Relaxed structures from a DFT study of these cases:
- an O vacancy with added H near the interface of amorphous Al2O3 on amorphous InGa3Zn2O8
- an O vacancy near the interface of amorphous Al2O3 on amorphous InGa3Zn2O8

They can include metastable forms and reference structures, such as a clean host or a free molecule. Learned potentials proposed many of the starting structures, and made any amorphous part.

A periodic cell (Al52Ga30HIn10O157Zn20, charge +2, net moment 1 μB), relaxed in r2SCAN:
270
Lattice="11 0 0 0 11 0 0 0 25.3497" pbc="T T T"
Ga 8.362 3.847 0.21
O 7.838 9.363 0.239
O 0.329 9.894 0.268
In 2.566 3.899 0.405
Zn 7.3 0.271 0.502
Zn 3.654 0.66 0.691
O 5.638 7.182 0.733
Ga 9.604 9.1 0.882
Ga 5.581 5.231 0.975
O 8.965 5.429 1.047
Ga 3.482 7.331 1.022
O 5.854 3.197 1.214
O 3.721 5.452 1.168
In 10.987 6.184 1.168
O 1.546 7.7 1.191
O 9.106 2.757 1.513
Zn 0.043 2.876 1.631
O 0.472 0.994 1.724
O 3.068 2.3 1.684
O 3.369 10.07 1.736
Zn 1.518 9.657 1.866
O 9.063 10.489 2.127
O 6.308 0.382 2.181
O 0.807 4.505 2.303
O 9.894 7.762 2.275
Ga 6.071 2.118 2.648
Zn 8.318 6.353 2.649
O 6.039 5.497 2.831
O 3.973 7.778 2.831
Ga 10.379 0.349 3.056
Zn 8.855 3.518 3.196
O 7.326 7.924 3.166
In 7.352 9.97 3.339
Ga 5.666 7.273 3.411
Ga 2.859 2.014 3.459
Ga 3.915 9.842 3.467
O 0.458 9.821 3.568
O 4.684 2.567 3.922
Zn 4.768 4.598 3.914
Ga 10.727 8.097 3.892
O 7.327 2.478 3.969
Ga 1.265 4.881 4.039
O 1.003 6.782 3.973
O 2.949 0.353 4.134
O 8.919 5.156 4.115
O 10.013 1.774 4.194
Zn 2.862 7.167 4.438
O 5.517 9.721 4.352
O 1.735 2.945 4.56
O 3.106 5.206 4.697
O 8.568 10.624 4.941
O 3.082 8.944 5.107
Zn 1.679 10.319 5.096
Ga 8.319 1.446 5.183
O 5.234 7.189 5.264
Ga 5.503 2.475 5.63
O 10.024 8.048 5.579
Zn 10.886 2.792 5.667
O 5.983 4.303 5.657
O 0.486 4.715 5.776
In 8.012 4.758 5.916
Ga 4.837 8.919 6.008
O 6.706 1.248 6.275
O 8.939 2.809 6.4
Zn 10.715 6.37 6.435
In 2.421 3.981 6.49
Zn 5.039 5.836 6.553
In 8.861 9.41 6.617
O 0.567 10.446 6.618
O 4.057 2.62 6.801
O 4.595 10.557 6.988
O 6.845 9.042 7.103
O 9.02 5.877 7.294
O 0.988 2.547 7.424
O 1.133 7.171 7.49
Zn 1.581 0.695 7.637
Ga 6.364 10.829 7.624
O 3.453 5.326 7.737
Ga 0.744 8.906 7.665
O 4.216 8.098 7.827
O 8.466 0.13 8.054
O 6.225 5.697 8.184
In 8 2.251 8.306
Ga 4.393 2.011 8.491
O 10.013 9.039 8.47
Ga 3.842 9.873 8.598
Zn 2.652 7.021 8.737
O 6.078 1.37 8.823
O 2.012 9.541 8.817
O 3.106 0.797 8.876
In 6.08 7.803 8.866
Zn 9.05 5.165 9.008
Ga 4.752 5.052 9.076
Ga 0.302 2.756 9.156
O 9.55 3.303 9.467
O 5.561 9.876 9.481
O 0.125 0.894 9.601
Ga 9.517 10.859 9.661
O 4.369 3.384 9.76
O 1.492 3.962 9.918
Ga 9.507 8.011 9.932
O 7.731 7.634 10.036
O 4.527 6.55 10.122
Zn 1.81 0.032 10.277
O 9.883 6.267 10.389
Zn 6.309 0.322 10.597
O 8.228 0.964 10.554
O 1.795 7.056 10.606
Ga 2.925 3.336 10.955
O 9.876 9.516 11.012
In 0.609 5.45 11.231
O 2.944 9.807 11.238
O 2.341 1.683 11.499
In 9.206 2.401 11.705
Zn 7.873 6.543 11.688
H 7.013 4.29 11.855
Ga 4.386 6.424 11.943
Ga 2.113 8.341 11.91
O 5.277 1.04 12.065
O 10.741 3.675 12.107
O 7.942 4.491 12.06
O 3.492 4.69 12.1
Zn 3.693 0.072 12.486
O 6.082 6.918 12.451
O 10.32 0.954 12.864
Ga 1.107 1.371 12.885
Ga 9.867 9.18 12.884
O 3.422 7.556 13.031
O 8.502 7.903 12.998
O 0.598 8.366 13.049
O 0.67 5.668 13.321
Ga 6.17 1.81 13.438
O 2.042 10.935 13.537
O 8.031 2.118 13.579
O 5.991 3.652 13.587
Ga 6.743 8.275 13.609
Zn 4.109 4.104 13.803
O 6.544 10.078 13.807
Al 0.135 4.079 13.875
Al 7.804 4.06 13.908
O 1.349 2.769 13.976
Al 0.712 7.089 14.314
O 9.701 10.015 14.514
O 9.493 4.036 14.584
Ga 9.456 0.904 14.657
O 7.483 5.609 14.788
Al 3.745 7.54 14.898
O 4.207 5.723 14.989
O 5.516 1.377 15.147
O 5.785 7.628 15.127
O 3.467 9.322 15.169
Al 2.093 10.448 15.218
O 2.098 6.844 15.316
O 10.344 7.272 15.368
Al 6.466 10.848 15.372
O 3.3 3.438 15.505
Al 5.869 5.814 15.646
Al 8.777 6.495 15.743
Al 1.499 2.526 15.791
O 0.827 4.306 15.776
Al 2.527 5.151 15.842
O 8.058 0.406 15.929
O 10.563 1.93 15.859
O 2.33 0.983 16.032
Al 9.991 8.98 16.019
O 8.287 8.214 16.104
O 0.731 9.64 16.051
Al 4.794 2.705 16.201
Al 9.826 3.571 16.389
O 5.844 4.13 16.453
O 5.795 9.793 16.578
Al 6.647 8.211 16.79
Al 4.138 9.349 16.847
O 8.133 2.882 16.943
O 9.031 5.184 16.931
O 4.095 7.62 17.025
O 6.733 6.361 17.195
Al 7.355 4.432 17.376
Al 8.016 1.228 17.512
O 2.64 5.287 17.585
O 2.933 10.227 17.638
O 4.375 1.964 17.693
O 1.615 2.598 17.747
Al 1.202 9.63 17.79
Al 2.746 1.053 17.925
O 10.26 9.13 18.088
O 10.396 3.483 18.182
Al 2.916 6.954 18.154
O 1.478 7.967 18.258
O 6.603 0.615 18.351
Al 1.296 4.341 18.377
O 9.452 0.843 18.465
Al 0.004 1.824 18.536
O 6.945 8.516 18.513
O 0.973 0.236 18.568
O 0.222 5.736 18.578
Al 9.562 5.063 18.941
Al 7.341 6.817 18.977
Al 10.839 7.434 18.974
O 7.603 4.767 19.096
O 9.089 6.862 19.083
Al 5.215 1.551 19.24
Al 9.556 10.282 19.338
Al 6.454 10.028 19.447
O 4.758 9.337 19.561
O 3.436 0.952 19.683
O 3.548 6.777 19.766
O 2.007 4.246 20.07
O 6.041 6.409 20.111
O 0.569 1.918 20.24
O 6.075 2.86 20.174
O 8.071 10.158 20.222
Al 1.102 0.168 20.466
Al 6.233 4.656 20.541
O 5.734 0.412 20.616
Al 4.984 7.828 20.585
O 2.193 9.739 20.578
O 9.902 4.716 20.66
O 0.265 7.485 20.698
Al 3.879 10.47 20.658
Al 3.052 5.494 20.843
O 10.554 10.332 20.759
Al 1.436 3.021 21.237
O 4.473 4.586 21.401
Al 6.699 1.701 21.537
Al 1.823 8.158 21.525
O 6.357 8.659 21.461
Al 0.155 5.812 21.554
O 8.377 2.358 21.919
O 1.907 6.26 21.938
O 3.698 8.199 21.861
Al 7.713 9.62 21.881
O 7.291 4.873 22.03
Al 8.964 4.204 22.084
O 1.108 0.422 22.267
O 2.795 2.44 22.257
O 0.546 3.991 22.369
O 3.999 10.913 22.483
Al 10.725 10.197 22.582
Al 4.244 3.366 22.659
O 9.195 9.07 22.718
O 7.143 0.131 22.776
O 9.878 5.963 22.816
O 5.725 2.432 22.852
Al 2.586 0.815 23.037
O 0.925 8.844 23.028
Al 6.664 5.762 23.431
O 5.097 6.395 23.428
Al 8.771 1.683 23.526
Al 9.342 7.464 23.521
Al 4.29 7.905 23.467
Al 5.474 10.796 23.481
O 10.094 0.533 23.895
O 9.378 3.567 23.887
Al 0.144 3.961 24.039
O 7.669 7.116 24.008
O 5.486 9.129 24.096
O 4.14 3.461 24.427
O 2.99 8.019 24.649
O 2.229 0.533 24.703
O 7.601 1.969 24.844
Al 5.795 2.608 24.752
O 6.716 4.575 24.808
Al 1.168 8.396 24.766
O 5.281 0.818 24.933
O 0.673 2.604 25.048
O 1.002 5.169 24.967
O 10.359 7.717 24.961
Al 6.654 8.175 25.037
Al 0.518 0.744 25.215

A periodic cell (Al52Ga30HIn10O157Zn20, charge +1), relaxed in r2SCAN:
270
Lattice="11 0 0 0 11 0 0 0 25.3497" pbc="T T T"
Ga 8.366 3.876 0.24
O 7.895 9.37 0.255
O 0.309 9.916 0.328
In 2.535 3.916 0.44
Zn 7.581 0.314 0.698
Zn 3.618 0.641 0.679
O 5.626 7.223 0.78
Ga 5.563 5.252 0.95
Ga 9.617 9.085 0.949
O 8.971 5.442 1.132
Ga 3.467 7.367 1.056
O 5.833 3.167 1.214
O 3.708 5.48 1.194
In 10.989 6.188 1.187
O 1.537 7.729 1.215
O 3.001 2.273 1.649
O 8.979 2.78 1.626
Zn 10.932 2.906 1.695
O 0.387 1.022 1.797
O 3.347 10.11 1.811
Zn 1.498 9.691 1.93
O 6.295 0.283 2.165
O 9.023 10.53 2.189
O 0.816 4.509 2.305
O 9.897 7.761 2.326
Ga 6.029 2.023 2.593
O 6.039 5.482 2.793
Zn 8.33 6.339 2.759
O 3.969 7.835 2.865
Ga 10.332 0.385 3.175
O 7.303 7.951 3.186
Zn 8.671 3.49 3.343
Ga 2.824 1.972 3.425
Ga 5.657 7.239 3.363
Ga 3.918 9.852 3.548
In 7.331 9.983 3.482
O 0.425 9.831 3.63
O 4.65 2.507 3.811
Zn 4.767 4.52 3.836
O 1.077 6.782 3.948
Ga 10.765 8.064 3.932
O 7.208 2.274 4.045
Ga 1.345 4.862 4.041
O 2.896 0.337 4.185
O 9.937 1.822 4.325
O 8.759 5.124 4.263
O 1.763 2.962 4.505
Zn 2.899 7.18 4.511
O 5.494 9.861 4.52
O 3.177 5.204 4.73
O 8.63 10.598 5.04
O 5.231 7.207 5.22
O 3.122 8.953 5.228
Zn 1.669 10.291 5.172
Ga 8.293 1.413 5.37
Ga 5.593 2.398 5.477
O 5.937 4.229 5.542
O 10.011 7.914 5.576
Zn 10.597 3.039 5.796
O 0.575 4.728 5.766
In 7.865 4.936 6.145
Ga 4.899 8.882 6.103
O 6.643 1.12 6.338
Zn 4.868 5.747 6.363
In 2.444 3.747 6.473
Zn 10.832 6.345 6.526
O 4.071 2.362 6.576
O 8.715 2.854 6.551
In 9.03 9.355 6.697
O 0.514 10.248 6.669
O 6.859 8.986 7.106
O 0.762 2.564 7.353
O 9.267 5.705 7.412
O 1.429 7.065 7.433
O 4.575 10.468 7.393
Zn 1.222 0.682 7.664
O 6.426 5.788 7.663
Ga 6.572 10.762 7.702
O 3.711 4.939 7.76
Ga 0.922 8.754 7.768
O 4.331 7.911 7.881
Ga 4.28 1.281 8.013
O 8.478 10.936 8.154
O 10.165 8.748 8.417
In 7.578 2.684 8.569
Zn 2.916 6.582 8.618
O 2.683 1.253 8.815
Ga 5.402 4.623 8.822
In 6.299 7.582 8.835
O 5.921 1.098 8.913
Ga 3.967 9.435 8.946
O 2.12 9.575 8.868
Ga 0.229 2.808 9.132
Zn 9.248 5.352 9.251
O 9.518 3.39 9.536
O 0.049 0.925 9.595
Ga 9.388 0.045 9.796
O 4.523 3.139 9.829
O 1.554 3.962 9.759
O 5.662 9.481 9.793
O 8.028 7.063 9.904
O 5.058 6.063 9.958
Ga 9.644 7.974 9.989
Zn 1.869 0.107 10.205
H 5.145 2.599 10.346
O 10.517 6.417 10.312
O 8.097 1.146 10.581
Zn 6.282 0.157 10.691
O 2.494 6.947 10.657
Ga 2.919 3.216 10.764
O 9.715 9.57 10.977
O 3.075 9.859 11.185
In 0.997 5.405 11.286
O 2.325 1.652 11.504
Ga 4.266 6.4 11.635
In 9.156 2.671 11.684
Zn 7.687 6.329 11.752
Ga 2.249 8.405 11.921
O 5.24 1.145 12.018
O 3.322 4.637 11.974
O 10.991 3.6 12.054
O 8.135 4.503 12.093
O 5.941 7.035 12.281
Zn 3.624 0.218 12.494
O 10.214 1.065 12.794
Ga 0.998 1.463 12.818
Ga 9.799 9.142 12.842
O 8.412 7.903 12.895
O 0.608 8.344 12.901
O 3.444 7.513 13.02
O 0.744 5.66 13.335
Ga 6.137 1.928 13.4
Ga 6.639 8.304 13.474
O 1.935 10.962 13.465
O 7.981 2.171 13.605
O 5.925 3.743 13.606
Zn 4.038 4.192 13.707
O 6.502 10.111 13.716
Al 0.16 4.079 13.848
Al 7.798 4.131 13.799
O 1.348 2.751 14.012
Al 0.737 7.121 14.255
O 9.704 10.049 14.433
O 9.515 4.059 14.55
Ga 9.403 0.974 14.58
O 7.478 5.653 14.737
Al 3.742 7.542 14.845
O 4.182 5.736 14.988
O 5.484 1.406 15.094
O 5.764 7.649 15.058
O 3.411 9.345 15.102
Al 2.035 10.483 15.146
O 2.084 6.882 15.314
O 10.327 7.324 15.253
Al 6.446 10.885 15.283
O 3.282 3.47 15.485
Al 5.865 5.821 15.592
Al 8.776 6.522 15.68
O 10.535 1.934 15.85
Al 1.501 2.537 15.797
O 0.819 4.316 15.804
Al 2.516 5.175 15.839
O 8.041 0.412 15.88
Al 9.97 9.018 15.941
O 2.322 0.978 16.017
O 0.704 9.669 16.026
O 8.291 8.242 16.074
Al 4.787 2.746 16.151
Al 9.837 3.602 16.353
O 5.846 4.158 16.439
O 5.771 9.832 16.496
Al 6.626 8.243 16.72
Al 4.109 9.389 16.752
O 8.142 2.905 16.936
O 9.03 5.221 16.888
O 4.101 7.669 17.004
O 6.72 6.402 17.148
Al 7.362 4.46 17.341
Al 8.028 1.243 17.46
O 2.632 5.322 17.587
O 2.947 10.233 17.643
O 4.378 1.989 17.652
O 1.616 2.605 17.742
Al 1.195 9.651 17.766
Al 2.756 1.062 17.906
Al 2.931 6.994 18.141
O 10.267 9.152 18.094
O 10.396 3.508 18.173
O 1.477 7.988 18.233
O 6.606 0.646 18.32
Al 1.279 4.362 18.364
O 6.923 8.57 18.448
O 9.437 0.848 18.462
Al 10.998 1.84 18.524
O 0.978 0.25 18.566
O 0.208 5.759 18.593
Al 9.545 5.09 18.949
Al 7.33 6.866 18.917
Al 10.835 7.468 18.959
O 7.595 4.815 19.062
O 9.078 6.899 19.068
Al 5.217 1.597 19.205
Al 9.543 10.284 19.338
Al 6.463 10.093 19.379
O 4.808 9.38 19.646
O 3.476 0.977 19.661
O 3.542 6.817 19.768
O 6.053 2.943 20.131
O 1.986 4.26 20.072
O 6.048 6.469 20.085
O 0.565 1.934 20.232
O 8.048 10.106 20.219
Al 1.082 0.184 20.468
Al 6.236 4.731 20.53
O 5.792 0.493 20.617
Al 4.992 7.858 20.636
O 2.201 9.772 20.594
O 9.866 4.735 20.672
O 0.269 7.533 20.682
Al 3.878 10.515 20.671
Al 3.031 5.52 20.828
O 10.533 10.359 20.766
Al 1.402 3.046 21.253
O 4.463 4.636 21.407
Al 6.661 1.84 21.483
Al 0.122 5.858 21.537
Al 1.822 8.176 21.538
O 6.338 8.609 21.613
O 1.878 6.267 21.928
O 3.683 8.193 21.898
Al 7.706 9.587 21.887
O 8.345 2.362 21.968
O 7.279 4.902 22.036
Al 8.968 4.225 22.149
O 1.102 0.444 22.267
O 2.781 2.474 22.271
O 0.481 3.982 22.39
O 4.01 10.944 22.486
Al 10.726 10.204 22.591
Al 4.224 3.422 22.679
O 9.197 9.074 22.716
O 7.203 0.118 22.846
O 9.868 6.048 22.782
O 5.714 2.479 22.851
O 0.927 8.866 23.05
Al 2.577 0.839 23.052
Al 8.547 1.379 23.461
Al 6.671 5.784 23.459
O 5.095 6.404 23.491
Al 4.302 7.926 23.502
Al 5.475 10.814 23.522
Al 9.335 7.495 23.556
O 10.043 0.484 23.892
O 9.327 3.761 23.949
Al 0.096 3.965 24.071
O 7.669 7.13 24.064
O 5.48 9.159 24.158
O 4.124 3.512 24.444
O 2.165 0.549 24.708
O 2.99 8.053 24.677
Al 5.769 2.602 24.774
O 6.706 4.592 24.842
Al 1.165 8.424 24.796
O 5.183 0.872 24.903
O 7.599 1.92 24.871
O 1 5.17 24.973
O 10.37 7.729 24.989
O 0.561 2.606 25.105
Al 6.664 8.212 25.09
Al 0.463 0.765 25.26

A periodic cell (Al52Ga30HIn10O157Zn20, charge +1), relaxed in r2SCAN:
270
Lattice="11 0 0 0 11 0 0 0 25.3497" pbc="T T T"
Ga 8.369 3.882 0.211
O 7.869 9.37 0.214
O 0.3 9.896 0.271
In 2.527 3.902 0.419
Zn 7.554 0.32 0.677
Zn 3.618 0.667 0.682
O 5.604 7.194 0.716
Ga 9.597 9.082 0.9
Ga 5.552 5.23 0.953
Ga 3.461 7.339 1.009
O 8.954 5.45 1.115
O 5.804 3.185 1.209
O 3.695 5.461 1.167
In 10.979 6.185 1.203
O 1.529 7.714 1.188
O 9.013 2.796 1.577
O 0.405 0.988 1.731
O 3.005 2.291 1.669
Zn 10.956 2.869 1.666
O 3.33 10.089 1.737
Zn 1.48 9.686 1.873
O 9.009 10.537 2.11
O 6.284 0.345 2.16
O 0.793 4.48 2.305
O 9.877 7.78 2.3
Ga 6.043 2.083 2.621
Zn 8.306 6.366 2.733
O 6.024 5.501 2.79
O 3.952 7.805 2.806
Ga 10.326 0.366 3.098
O 7.283 7.973 3.095
Zn 8.734 3.604 3.258
Ga 2.824 1.999 3.444
Ga 5.647 7.271 3.35
In 7.311 9.996 3.418
Ga 3.889 9.85 3.463
O 0.413 9.828 3.573
O 7.283 2.429 3.948
O 4.646 2.53 3.871
Zn 4.769 4.561 3.866
O 0.989 6.753 3.903
Ga 10.727 8.084 3.915
Ga 1.279 4.849 4.041
O 2.899 0.34 4.136
O 10.009 1.812 4.215
O 8.767 5.197 4.254
Zn 2.834 7.155 4.379
O 5.466 9.774 4.394
O 1.741 2.946 4.558
O 3.122 5.21 4.683
O 8.621 10.649 4.932
O 3.035 8.921 5.093
Zn 1.638 10.307 5.099
Ga 8.318 1.486 5.213
O 5.24 7.218 5.198
Ga 5.483 2.444 5.575
O 5.895 4.269 5.581
O 10.065 8.038 5.606
Zn 10.774 2.881 5.733
O 0.523 4.721 5.78
Ga 4.758 8.883 6.002
In 7.869 4.832 6.131
O 6.663 1.184 6.18
O 8.872 2.857 6.402
Zn 4.891 5.844 6.423
In 2.431 3.9 6.485
Zn 10.731 6.348 6.485
In 9.007 9.487 6.652
O 0.603 10.374 6.674
O 4.037 2.488 6.763
O 4.645 10.444 7.071
O 6.999 9.038 7.175
O 0.962 2.525 7.418
O 9.123 5.831 7.39
O 1.225 7.111 7.479
Ga 6.473 10.82 7.495
Zn 1.578 0.691 7.625
O 3.523 5.199 7.738
Ga 0.829 8.838 7.727
O 4.277 7.985 7.788
O 6.306 5.708 7.854
O 8.535 0.205 8.016
Ga 4.418 1.844 8.438
In 7.822 2.48 8.438
O 10.089 9.024 8.497
Zn 2.764 6.892 8.682
Ga 3.924 9.733 8.689
O 6.033 1.091 8.828
In 6.201 7.71 8.808
O 3.075 0.705 8.862
Ga 5.016 4.866 8.908
O 2.096 9.368 8.918
Ga 0.334 2.728 9.176
Zn 9.167 5.205 9.151
O 0.152 0.858 9.621
O 9.635 3.303 9.571
Ga 9.492 10.892 9.64
O 4.476 3.256 9.676
O 5.507 9.575 9.723
O 1.596 3.895 9.888
O 7.916 7.221 9.904
Ga 9.603 7.957 9.939
O 4.902 6.293 10.046
O 10.33 6.328 10.271
Zn 1.808 10.973 10.264
Zn 6.307 0.165 10.606
O 8.211 0.92 10.604
O 2.302 6.902 10.737
Ga 3.052 3.259 10.879
O 9.796 9.495 11.006
In 0.852 5.379 11.258
O 2.939 9.828 11.295
O 2.394 1.659 11.507
In 9.236 2.415 11.663
Zn 7.699 6.549 11.714
H 7.062 4.266 11.786
Ga 4.245 6.444 11.761
O 5.298 1.035 12.048
Ga 2.163 8.354 11.961
O 10.802 3.666 12.116
O 7.96 4.521 12.06
O 3.484 4.642 12.052
O 5.949 7.005 12.415
Zn 3.685 0.132 12.493
O 10.331 0.977 12.857
Ga 1.117 1.4 12.862
Ga 9.822 9.147 12.86
O 8.428 7.902 12.982
O 0.579 8.323 12.994
O 3.423 7.532 13.074
O 0.764 5.64 13.343
Ga 6.185 1.817 13.412
O 2.026 10.954 13.548
O 8.046 2.139 13.571
O 5.996 3.658 13.591
Ga 6.656 8.304 13.574
Zn 4.12 4.153 13.775
O 6.528 10.104 13.808
Al 0.149 4.072 13.867
Al 7.81 4.066 13.894
O 1.355 2.762 14
Al 0.735 7.081 14.301
O 9.701 10.012 14.482
Ga 9.464 0.917 14.627
O 9.505 4.066 14.578
O 7.475 5.615 14.778
Al 3.745 7.534 14.898
O 4.201 5.724 15.017
O 5.527 1.397 15.138
O 5.779 7.638 15.134
O 3.452 9.322 15.175
Al 2.084 10.459 15.215
O 10.34 7.279 15.32
O 2.092 6.855 15.351
Al 6.466 10.87 15.369
O 3.3 3.448 15.502
Al 5.869 5.82 15.647
Al 8.778 6.499 15.717
Al 1.504 2.526 15.8
O 0.821 4.301 15.81
O 8.07 0.409 15.919
O 10.558 1.934 15.862
Al 2.528 5.152 15.853
O 2.332 0.981 16.05
Al 9.989 8.985 15.984
O 8.3 8.217 16.11
O 0.721 9.651 16.052
Al 4.798 2.721 16.185
Al 9.847 3.592 16.384
O 5.85 4.14 16.461
O 5.791 9.811 16.573
Al 6.649 8.224 16.777
Al 4.134 9.357 16.836
O 8.146 2.895 16.942
O 9.036 5.202 16.924
O 4.107 7.632 17.046
O 6.735 6.376 17.193
Al 7.365 4.445 17.37
Al 8.033 1.24 17.495
O 2.64 5.291 17.601
O 4.378 1.97 17.678
O 2.938 10.225 17.655
O 1.618 2.599 17.76
Al 1.199 9.635 17.793
Al 2.751 1.054 17.927
O 10.266 9.134 18.101
O 10.397 3.49 18.189
Al 2.919 6.962 18.158
O 6.613 0.634 18.341
O 1.477 7.969 18.251
Al 1.288 4.345 18.381
O 9.451 0.846 18.474
Al 0.006 1.83 18.541
O 6.947 8.539 18.501
O 0.975 0.241 18.577
O 0.215 5.741 18.591
Al 9.556 5.069 18.963
Al 7.342 6.837 18.963
Al 10.838 7.444 18.973
O 7.602 4.787 19.092
O 9.088 6.873 19.096
Al 5.215 1.567 19.224
Al 9.554 10.28 19.342
Al 6.464 10.063 19.423
O 4.784 9.364 19.598
O 3.465 0.956 19.679
O 3.543 6.795 19.778
O 6.056 2.908 20.139
O 1.989 4.254 20.083
O 6.042 6.44 20.103
O 0.566 1.924 20.247
O 8.066 10.138 20.227
Al 1.089 0.174 20.476
Al 6.228 4.696 20.539
O 5.779 0.456 20.625
Al 4.987 7.844 20.609
O 2.19 9.752 20.581
O 9.885 4.704 20.679
O 0.275 7.5 20.69
Al 3.871 10.479 20.672
Al 3.04 5.504 20.846
O 10.544 10.339 20.766
Al 1.412 3.035 21.258
O 4.464 4.6 21.397
Al 6.666 1.8 21.49
Al 1.821 8.162 21.532
O 6.346 8.647 21.526
Al 0.142 5.827 21.555
O 1.899 6.266 21.944
O 3.691 8.217 21.871
Al 7.715 9.599 21.884
O 8.347 2.351 21.95
O 7.277 4.881 22.032
Al 8.957 4.207 22.135
O 1.106 0.424 22.272
O 2.785 2.451 22.263
O 0.524 3.999 22.394
O 4.008 10.93 22.482
Al 10.725 10.189 22.588
Al 4.227 3.392 22.671
O 9.195 9.063 22.711
O 7.202 0.127 22.835
O 5.715 2.455 22.847
O 9.867 6.023 22.781
Al 2.583 0.824 23.047
O 0.92 8.846 23.033
Al 6.657 5.769 23.443
O 5.088 6.4 23.412
Al 8.559 1.401 23.46
Al 9.327 7.476 23.54
Al 4.293 7.918 23.476
Al 5.472 10.814 23.517
O 10.043 0.486 23.875
O 9.335 3.723 23.922
O 7.656 7.12 24.03
Al 0.099 3.968 24.064
O 5.479 9.146 24.115
O 4.12 3.496 24.43
O 2.977 8.026 24.641
O 2.18 0.543 24.701
Al 5.768 2.599 24.771
O 6.699 4.581 24.822
Al 1.151 8.395 24.773
O 5.189 0.864 24.903
O 7.59 1.929 24.86
O 0.983 5.172 24.982
O 10.354 7.709 24.973
O 0.594 2.601 25.068
Al 6.654 8.199 25.059
Al 0.47 0.752 25.219
